Relaxed structures: C2/m Ni3Sn4(001) on P4mm PbTiO3(100)

2 cells of Ni3Sn4(001) on 3 of PbTiO3(100), with [010] along [001]; the film is strained by +2.3% and −3.7% in the plane and +0.6% along its normal. The learned potential PET-MAD placed the film on the substrate, for up to three pairs of terminations. DFT then relaxed up to 6 Å on each side of the interface, with the rest of the substrate held and the rest of the film rigid, and the same atoms of each slab alone.

The interface (18 Ni, 45 O, 15 Pb, 24 Sn and 15 Ti atoms), relaxed in r2SCAN+rVV10:
117
Lattice="0 4.1329 0 -11.686 0 0 0 0 46.08" pbc="T T F"
O -9.741 2.581 6.675
O -5.845 2.581 6.675
O -1.95 2.581 6.675
Pb -11.676 3.959 6.686
Pb -7.781 3.959 6.686
Pb -3.886 3.959 6.686
O -9.745 0.439 8.535
O -5.849 0.439 8.535
O -1.954 0.439 8.535
Ti -9.734 2.214 8.522
Ti -5.839 2.214 8.522
Ti -1.944 2.214 8.522
O -7.793 2.579 8.554
O -3.898 2.579 8.554
O -0.002 2.579 8.554
O -9.742 2.558 10.526
O -5.847 2.558 10.526
O -1.951 2.558 10.526
Pb -11.678 4.118 10.55
Pb -7.783 4.118 10.55
Pb -3.887 4.118 10.55
O -9.738 0.443 12.46
O -5.843 0.443 12.46
O -1.948 0.443 12.46
Ti -9.738 2.231 12.46
Ti -5.843 2.231 12.46
Ti -1.948 2.231 12.46
O -7.791 2.542 12.46
O -3.895 2.542 12.46
O 0 2.542 12.46
Pb -7.791 0.016 14.408
Pb -3.895 0.016 14.408
Pb 0 0.016 14.408
O -9.738 2.542 14.408
O -5.843 2.542 14.408
O -1.948 2.542 14.408
O -9.738 0.443 16.356
O -5.843 0.443 16.356
O -1.948 0.443 16.356
Ti -9.738 2.231 16.356
Ti -5.843 2.231 16.356
Ti -1.948 2.231 16.356
O -7.791 2.542 16.356
O -3.895 2.542 16.356
O 0 2.542 16.356
Pb -7.791 0.016 18.303
Pb -3.895 0.016 18.303
Pb 0 0.016 18.303
O -9.738 2.542 18.303
O -5.843 2.542 18.303
O -1.948 2.542 18.303
O -5.843 0.455 20.25
Ti -5.839 2.233 20.223
Ti -1.924 2.235 20.233
O -0.008 2.539 20.236
O -3.895 2.556 20.227
O -9.73 0.452 20.272
O -1.965 0.453 20.267
Ti -9.76 2.235 20.261
O -7.789 2.551 20.28
Pb -7.841 0.059 22.193
Pb -3.825 0.074 22.151
O -9.789 2.515 22.209
O -5.778 2.515 22.192
O -1.99 2.535 22.186
Pb -11.648 0.069 22.361
O -1.965 0.426 24.02
Ti -5.838 2.281 24.025
O -7.746 2.487 24.014
O -9.729 0.406 24.148
Ti -1.99 2.206 24.067
O -5.852 0.416 24.234
Ti -9.626 2.293 24.155
O -3.919 2.491 24.162
O -0.055 2.48 24.224
Ni -9.72 0.344 26.1
Ni -3.827 2.428 26.12
Sn -5.397 0.348 26.387
Sn -11.401 2.46 26.424
Sn -2.335 0.351 26.742
Sn -8.212 2.417 26.798
Ni -5.927 2.417 27.717
Ni -0.111 0.391 27.816
Sn -9.467 0.362 28.723
Sn -3.624 2.425 28.739
Sn -6.353 0.36 29.391
Sn -0.528 2.443 29.426
Ni -2.166 0.367 29.474
Ni -7.976 2.428 29.462
Ni -8.373 0.359 31.145
Ni -2.53 2.425 31.145
Sn -4.187 0.361 31.28
Sn -10.03 2.428 31.28
Sn -1.049 0.366 31.878
Sn -6.892 2.433 31.878
Ni -10.462 0.377 32.843
Ni -4.619 2.444 32.843
Sn -8.19 0.396 33.804
Sn -2.347 2.462 33.804
Sn -5.051 0.4 34.403
Sn -10.894 2.466 34.403
Ni -0.865 0.403 34.537
Ni -6.708 2.469 34.537
Ni -7.06 0.399 36.177
Ni -1.217 2.465 36.177
Sn -2.854 0.397 36.358
Sn -8.697 2.463 36.358
Sn -11.399 0.399 36.858
Sn -5.556 2.466 36.858
Ni -9.072 0.396 37.876
Ni -3.229 2.462 37.876
Sn -6.813 0.399 38.967
Sn -0.97 2.466 38.967
Ni -11.133 0.398 39.318
Ni -5.29 2.465 39.318
Sn -3.695 0.399 39.431
Sn -9.539 2.465 39.431

The strained slab of C2/m Ni3Sn4(001) alone (18 Ni and 24 Sn atoms), relaxed in r2SCAN+rVV10:
42
Lattice="0 4.1329 0 -11.686 0 0 0 0 26.88" pbc="T T F"
Sn -5.569 0.358 6.846
Sn -11.412 2.424 6.846
Ni -9.82 0.357 6.982
Ni -3.977 2.424 6.982
Sn -2.436 0.357 7.315
Sn -8.279 2.424 7.316
Ni -0.158 0.358 8.409
Ni -6.001 2.425 8.409
Sn -9.523 0.357 9.423
Sn -3.68 2.424 9.423
Sn -6.38 0.358 9.916
Sn -0.537 2.424 9.916
Ni -2.171 0.357 10.073
Ni -8.014 2.423 10.073
Ni -8.379 0.352 11.742
Ni -2.536 2.418 11.742
Sn -4.193 0.354 11.877
Sn -10.036 2.42 11.877
Sn -1.054 0.359 12.475
Sn -6.897 2.425 12.475
Ni -10.468 0.37 13.44
Ni -4.625 2.436 13.44
Sn -8.196 0.389 14.401
Sn -2.353 2.455 14.401
Sn -5.057 0.392 15
Sn -10.9 2.459 15
Ni -0.871 0.395 15.134
Ni -6.714 2.462 15.134
Ni -7.065 0.391 16.774
Ni -1.222 2.458 16.774
Sn -2.86 0.39 16.955
Sn -8.703 2.456 16.955
Sn -11.405 0.392 17.455
Sn -5.562 2.458 17.455
Ni -9.077 0.389 18.473
Ni -3.234 2.455 18.473
Sn -6.819 0.392 19.564
Sn -0.976 2.458 19.564
Ni -11.139 0.391 19.914
Ni -5.296 2.457 19.914
Sn -3.701 0.391 20.028
Sn -9.544 2.458 20.028

The interface (18 Ni, 45 O, 15 Pb, 24 Sn and 15 Ti atoms), relaxed in r2SCAN+rVV10:
117
Lattice="0 4.1329 0 -11.686 0 0 0 0 48" pbc="T T F"
O -11.683 2.51 7.424
O -7.788 2.51 7.424
O -3.892 2.51 7.424
O -9.738 0.468 7.534
O -5.842 0.468 7.534
O -1.947 0.468 7.534
Ti -9.741 2.236 7.613
Ti -5.845 2.236 7.613
Ti -1.95 2.236 7.613
Pb -7.791 0.076 9.277
Pb -3.896 0.076 9.277
Pb 0 0.076 9.277
O -9.738 2.512 9.422
O -5.843 2.512 9.422
O -1.948 2.512 9.422
O -9.74 0.462 11.388
O -5.844 0.462 11.388
O -1.949 0.462 11.388
Ti -9.745 2.227 11.408
Ti -5.849 2.227 11.408
Ti -1.954 2.227 11.408
O -7.79 2.549 11.385
O -3.894 2.549 11.385
O 0.001 2.549 11.385
Pb -7.791 0.016 13.321
Pb -3.895 0.016 13.321
Pb 0 0.016 13.321
O -9.738 2.542 13.321
O -5.843 2.542 13.321
O -1.948 2.542 13.321
O -9.738 0.443 15.269
O -5.843 0.443 15.269
O -1.948 0.443 15.269
Ti -9.738 2.231 15.269
Ti -5.843 2.231 15.269
Ti -1.948 2.231 15.269
O -7.791 2.542 15.269
O -3.895 2.542 15.269
O 0 2.542 15.269
Pb -7.791 0.016 17.217
Pb -3.895 0.016 17.217
Pb 0 0.016 17.217
O -9.738 2.542 17.217
O -5.843 2.542 17.217
O -1.948 2.542 17.217
O -9.738 0.443 19.164
O -5.843 0.443 19.164
O -1.948 0.443 19.164
Ti -9.738 2.231 19.164
Ti -5.843 2.231 19.164
Ti -1.948 2.231 19.164
O -7.791 2.542 19.164
O -3.895 2.542 19.164
O 0 2.542 19.164
Pb -7.813 0.004 21.082
Pb -3.863 0.012 21.056
O -9.748 2.54 21.133
O -1.919 2.546 21.103
O -5.874 2.57 21.072
Pb -11.679 4.122 21.097
O -5.835 0.433 22.997
Ti -5.837 2.233 23.015
O -3.881 2.525 22.959
O -1.939 0.438 23.079
O -9.766 0.453 23.126
Ti -9.718 2.23 23.134
Ti -1.932 2.232 23.108
O -7.811 2.528 23.081
O -0.006 2.546 23.089
Pb -3.907 4.079 24.782
Pb -7.56 0.07 24.933
O -5.789 2.599 24.86
Pb -11.682 4.125 24.906
O -2.021 2.576 25.026
O -9.825 2.562 25.099
Ni -2.058 2.579 27.174
Sn -9.377 2.456 27.275
Ni -7.821 0.381 27.497
Sn -3.587 0.528 27.725
Sn -6.316 2.456 27.87
Sn -0.533 0.519 27.976
Ni -9.896 0.425 28.821
Ni -4.097 2.575 29.035
Sn -1.767 2.557 29.89
Sn -7.62 0.454 29.978
Sn -10.329 2.525 30.453
Sn -4.489 0.483 30.608
Ni -0.263 0.473 30.608
Ni -6.131 2.534 30.64
Ni -6.48 0.467 32.306
Ni -0.637 2.533 32.306
Sn -2.295 0.469 32.441
Sn -8.138 2.535 32.441
Sn -10.842 0.474 33.04
Sn -4.999 2.54 33.04
Ni -8.57 0.485 34.004
Ni -2.727 2.551 34.004
Sn -6.298 0.504 34.965
Sn -0.455 2.57 34.965
Sn -3.159 0.507 35.564
Sn -9.002 2.574 35.564
Ni -10.659 0.51 35.698
Ni -4.816 2.577 35.698
Ni -5.167 0.506 37.338
Ni -11.01 2.573 37.338
Sn -0.962 0.504 37.519
Sn -6.805 2.571 37.519
Sn -9.507 0.507 38.019
Sn -3.664 2.573 38.019
Ni -7.179 0.503 39.037
Ni -1.336 2.57 39.037
Sn -4.921 0.507 40.128
Sn -10.764 2.573 40.128
Ni -9.241 0.506 40.478
Ni -3.398 2.572 40.478
Sn -1.803 0.506 40.592
Sn -7.646 2.573 40.592
